Relaxed structures: P42/mnm IrO2(101) on I4/mmm TiH2(101)

2 cells of IrO2(101) on 6 of TiH2(101), with [10-1] along [1-3-1]; the film is strained by +4.3% and −1.4% in the plane and −1.0% along its normal. The learned potential PET-MAD placed the film on the substrate, for up to three pairs of terminations. DFT then relaxed up to 6 Å on each side of the interface, with the rest of the substrate held and the rest of the film rigid, and the same atoms of each slab alone.

The interface (48 H, 20 Ir, 40 O and 24 Ti atoms), relaxed in r2SCAN+rVV10:
132
Lattice="0.2467 5.4575 0 -9.2189 0 0 0 0 35.84" pbc="T T F"
H -8.707 1.544 7.092
H -5.634 1.544 7.092
H -2.561 1.544 7.092
H -7.047 4.272 7.092
H -3.974 4.272 7.092
H -0.901 4.272 7.092
Ti -7.141 2.461 7.876
Ti -4.069 2.461 7.876
Ti -0.996 2.461 7.876
Ti -8.555 5.189 7.876
Ti -5.482 5.189 7.876
Ti -2.409 5.189 7.876
H -7.262 0.664 8.468
H -4.189 0.664 8.468
H -1.116 0.664 8.468
H -8.675 3.393 8.468
H -5.602 3.393 8.468
H -2.529 3.393 8.468
H -7.207 2.504 9.719
H -4.134 2.504 9.719
H -1.061 2.504 9.719
H -8.62 5.233 9.719
H -5.547 5.233 9.719
H -2.474 5.233 9.719
Ti -7.327 0.712 10.374
Ti -4.254 0.712 10.374
Ti -1.181 0.712 10.374
Ti -8.74 3.441 10.374
Ti -5.667 3.441 10.374
Ti -2.594 3.441 10.374
H -8.86 1.643 10.99
H -5.787 1.643 10.99
H -2.714 1.643 10.99
H -7.2 4.372 10.99
H -4.127 4.372 10.99
H -1.054 4.372 10.99
H -7.365 0.742 12.282
H -4.317 0.747 12.291
H -1.228 0.722 12.258
H -2.679 3.448 12.275
H -8.781 3.476 12.277
H -5.715 3.477 12.286
Ti -2.736 1.647 12.888
Ti -8.895 1.665 12.913
Ti -5.867 1.701 12.939
Ti -4.2 4.404 12.918
Ti -1.144 4.368 12.867
Ti -7.216 4.407 12.951
H -8.787 5.293 13.411
H -4.27 2.584 13.53
H -7.369 2.616 13.554
H -1.2 2.575 13.57
H -2.628 5.303 13.577
H -5.678 5.356 13.635
H -1.233 4.307 14.732
H -8.952 1.567 14.789
H -2.701 1.68 14.765
H -4.198 4.33 14.798
H -4.26 0.834 14.931
H -5.92 1.825 14.861
H -7.176 4.566 14.972
H -8.833 3.438 15.218
Ti -8.957 5.224 15.238
Ti -4.179 2.561 15.473
Ti -5.695 0.072 15.563
Ti -1.231 2.479 15.589
Ti -2.612 5.25 15.586
H -1.345 0.697 15.986
H -2.689 3.451 16.047
H -5.94 3.822 16.258
H -7.1 1.183 16.402
Ti -7.776 3.294 16.705
O -3.978 5.166 16.992
O -4.85 2.106 17.149
O -0.123 2.191 17.16
O -8.422 5.036 17.172
Ir -3.167 1.284 17.759
Ir -5.377 3.944 17.815
Ir -0.819 3.982 17.814
Ir -7.753 1.164 17.927
O -1.73 0.194 18.605
O -2.304 2.901 18.578
O -6.982 2.96 18.562
O -6.289 0.154 18.667
O -3.988 1.404 19.72
O -4.493 4.117 19.657
O 0.104 4.136 19.726
O -8.6 1.404 19.758
Ir -0.902 0.329 20.45
Ir -3.074 3.048 20.433
Ir -5.468 0.327 20.457
Ir -7.697 3.07 20.478
O -6.261 1.972 21.226
O -1.663 1.979 21.224
O -6.725 4.683 21.2
O -2.138 4.686 21.183
O -4.584 0.549 22.215
O 0.006 0.536 22.21
O -3.913 3.292 22.23
O -8.505 3.279 22.265
Ir -5.381 2.178 22.988
Ir -0.772 2.178 22.988
Ir -7.561 4.907 22.988
Ir -2.951 4.907 22.988
O -6.817 1.029 23.776
O -2.207 1.029 23.776
O -6.224 3.766 23.8
O -1.615 3.766 23.8
O -9.092 2.393 24.751
O -4.483 2.393 24.751
O -8.419 5.14 24.773
O -3.81 5.14 24.773
Ir -5.251 4.028 25.549
Ir -0.642 4.028 25.549
Ir -7.716 1.298 25.562
Ir -3.107 1.298 25.562
O -6.279 0.219 26.299
O -1.67 0.219 26.299
O -6.755 2.93 26.286
O -2.146 2.93 26.286
O -8.952 4.297 27.309
O -4.343 4.297 27.309
O -8.552 1.571 27.364
O -3.943 1.571 27.364
Ir -5.517 0.493 28.073
Ir -0.908 0.493 28.073
Ir -7.46 3.243 28.07
Ir -2.85 3.243 28.07
O -6.622 4.78 28.811
O -2.012 4.78 28.811
O -6.228 2.041 28.877
O -1.619 2.041 28.877

The strained slab of P42/mnm IrO2(101) alone (20 Ir and 40 O atoms), relaxed in r2SCAN+rVV10:
60
Lattice="0.2467 5.4575 0 -9.2189 0 0 0 0 25.6" pbc="T T F"
O -4.528 2.305 6.971
O 0.081 2.306 6.972
O -8.517 5.033 7.041
O -3.908 5.033 7.042
Ir -7.901 1.096 7.747
Ir -3.292 1.096 7.747
Ir -5.252 3.846 7.741
Ir -0.642 3.847 7.742
O -6.812 2.76 8.432
O -2.203 2.76 8.432
O -6.424 0.035 8.491
O -1.815 0.035 8.491
O -8.612 1.432 9.54
O -4.003 1.432 9.54
O -4.467 4.136 9.514
O 0.142 4.136 9.515
Ir -7.645 3.043 10.24
Ir -3.036 3.044 10.24
Ir -5.508 0.313 10.253
Ir -0.899 0.313 10.253
O -6.269 1.95 11.048
O -1.66 1.95 11.048
O -6.706 4.656 11.015
O -2.097 4.656 11.015
O -9.173 0.546 12.007
O -4.564 0.546 12.007
O -8.508 3.29 12.042
O -3.898 3.29 12.042
Ir -5.365 2.168 12.798
Ir -0.755 2.168 12.798
Ir -7.545 4.897 12.798
Ir -2.935 4.897 12.798
O -6.801 1.02 13.586
O -2.191 1.02 13.586
O -6.208 3.757 13.609
O -1.599 3.757 13.609
O -9.076 2.384 14.56
O -4.467 2.384 14.56
O -8.403 5.13 14.582
O -3.794 5.13 14.582
Ir -7.7 1.289 15.372
Ir -3.091 1.289 15.372
Ir -5.235 4.019 15.358
Ir -0.626 4.019 15.358
O -6.263 0.209 16.109
O -1.654 0.209 16.109
O -6.739 2.921 16.096
O -2.13 2.921 16.096
O -8.936 4.287 17.118
O -4.327 4.287 17.118
O -8.536 1.561 17.174
O -3.927 1.561 17.174
Ir -5.501 0.484 17.882
Ir -0.892 0.484 17.882
Ir -7.444 3.234 17.88
Ir -2.834 3.234 17.88
O -6.605 4.771 18.621
O -1.996 4.771 18.621
O -6.212 2.032 18.686
O -1.603 2.032 18.686
